Relaxed structures from a DFT study of the gas-phase reaction WCl5 + Si(OCH3)(OSiH3)3 → W(CH3O)Cl4 + SiCl(OSiH3)3; second reactant: a molecular model of a methoxy group, surface modeled: silica

They can include metastable forms and fragments. Learned potentials proposed many of the starting structures.

The reactants' complex (1 C, 5 Cl, 12 H, 4 O, 4 Si and 1 W atoms, doublet), relaxed in ωB97X-D3(BJ):
27
pbc="F F F"
W 1.928 1.811 0.851
Cl 1.041 2.764 -1.002
Cl 2.68 -0.022 -0.391
Cl 3.951 2.776 0.733
Cl 1.097 3.55 2.127
Cl 2.329 0.596 2.743
C -0.867 1 2.16
H -0.221 1.315 2.983
H -1.61 1.776 1.938
H -1.365 0.057 2.417
O -0.038 0.799 0.976
Si -0.605 -0.407 -0.077
O -0.059 -1.814 0.443
Si 1.175 -2.864 0.753
H 2.067 -2.309 1.794
H 1.925 -3.147 -0.492
H 0.543 -4.112 1.248
O -0.236 -0.04 -1.587
Si 0.643 -0.412 -2.935
H 1.601 0.673 -3.227
H -0.332 -0.534 -4.047
H 1.338 -1.706 -2.744
O -2.213 -0.362 0.078
Si -3.423 0.061 -0.965
H -3.405 -0.832 -2.149
H -3.244 1.469 -1.396
H -4.702 -0.087 -0.232
